Relaxed surfaces of Ce3Rh4 (R-3)

Miller indices refer to the conventional cell with roughly a = 13.0 Å, c = 5.7 Å. A slab's termination, or an adsorbate's site, needn't be the most stable one. Unless it was free, the lattice is the bulk crystal's, which may come from another functional.

A (4-3-11) slab with OH added as an adsorbate (24 Ce, 1 H, 1 O and 32 Rh atoms), relaxed in RPBE with the first 28 atoms held:
58
Lattice="8.5108 0 0 -0.9749 12.2223 0 0 0 26.4913" pbc="T T F"
Rh 6.073 12.121 6.915
Ce 4.828 5.31 7.194
Rh 4.214 7.458 7.445
Ce 1.895 11.465 7.625
Ce 6.355 9.961 7.82
Ce 0.423 3.248 7.929
Rh 2.598 2.726 8.105
Rh 0.864 0.277 8.28
Rh 5.307 3.302 8.305
Ce 1.082 7.558 8.282
Rh 3.276 9.761 8.603
Rh 7.377 5.041 8.84
Rh 6.887 7.727 8.912
Rh 2.509 5.473 9.135
Ce 5.874 0.624 9.214
Rh 0.277 9.904 9.619
Rh 2.864 0.837 10.19
Rh 7.36 2.632 10.361
Ce 4.401 7.225 10.469
Rh 5.615 10.539 10.755
Ce 0.519 5.195 10.949
Ce 3.966 3.402 11.009
Rh 1.64 7.878 11.136
Ce 0.289 0.132 11.262
Ce 2.762 10.562 11.322
Rh 6.176 5.218 11.517
Ce 7.39 8.531 11.803
Rh 5.406 0.903 11.91
Rh 1.336 2.592 12.156
Rh 2.978 5.705 12.445
Rh 4.584 8.698 13.045
Ce 7.025 2.925 13.176
Rh 0.364 10.53 13.181
Rh -0.244 6.166 13.645
Ce 3.179 0.868 13.687
Ce 5.611 11.307 13.837
Rh 4.307 3.611 13.95
Ce 5.364 6.258 14.022
Ce 1.937 7.946 14.023
Rh 0.253 0.934 14.452
Ce 1.573 4.143 14.507
Rh 2.909 10.554 14.703
Rh 7.156 8.655 14.867
Rh 5.657 1.725 15.511
Rh 6.998 4.385 15.636
Ce 0.193 10.805 15.972
Rh 2.633 1.577 16.366
Rh 6.114 11.695 16.508
Rh 2.926 5.838 16.674
Ce -0.314 6.796 16.703
Ce 4.991 8.812 16.655
Ce 4.444 4.154 16.838
Rh 2.694 8.642 16.835
Ce 8.15 2.014 17.045
Ce 3.397 12.201 17.059
Rh 0.934 3.907 17.27
O 6.513 7.554 18.137
H 6.317 7.293 19.05

A (4-3-11) slab (24 Ce and 32 Rh atoms), relaxed in RPBE with the first 28 atoms held:
56
Lattice="8.5108 0 0 -0.9749 12.2223 0 0 0 26.4913" pbc="T T F"
Rh 6.073 12.121 6.915
Ce 4.828 5.31 7.194
Rh 4.214 7.458 7.445
Ce 1.895 11.465 7.625
Ce 6.355 9.961 7.82
Ce 0.423 3.248 7.929
Rh 2.598 2.726 8.105
Rh 0.864 0.277 8.28
Rh 5.307 3.302 8.305
Ce 1.082 7.558 8.282
Rh 3.276 9.761 8.603
Rh 7.377 5.041 8.84
Rh 6.887 7.727 8.912
Rh 2.509 5.473 9.135
Ce 5.874 0.624 9.214
Rh 0.277 9.904 9.619
Rh 2.864 0.837 10.19
Rh 7.36 2.632 10.361
Ce 4.401 7.225 10.469
Rh 5.615 10.539 10.755
Ce 0.519 5.195 10.949
Ce 3.966 3.402 11.009
Rh 1.64 7.878 11.136
Ce 0.289 0.132 11.262
Ce 2.762 10.562 11.322
Rh 6.176 5.218 11.517
Ce 7.39 8.531 11.803
Rh 5.406 0.903 11.91
Rh 1.335 2.588 12.152
Rh 2.979 5.688 12.423
Rh 4.592 8.732 13.098
Ce 7.023 2.933 13.183
Rh 0.305 10.531 13.228
Ce 3.17 0.862 13.696
Rh -0.269 6.15 13.675
Ce 5.616 11.348 13.823
Rh 4.304 3.597 13.945
Ce 5.319 6.249 14.048
Ce 1.924 7.956 13.986
Rh 0.237 0.959 14.472
Ce 1.586 4.11 14.504
Rh 2.878 10.596 14.681
Rh 7.103 8.639 14.94
Rh 5.653 1.753 15.547
Rh 7.016 4.411 15.721
Ce 0.149 10.812 16.007
Rh 2.588 1.549 16.422
Ce -0.258 6.689 16.534
Ce 4.802 8.89 16.461
Rh 6.068 11.682 16.52
Rh 2.995 5.897 16.604
Rh 2.549 8.678 16.832
Ce 4.405 4.119 16.869
Ce 4.339 0.001 17.093
Ce 8.13 2.037 17.066
Rh 1.001 3.92 17.255
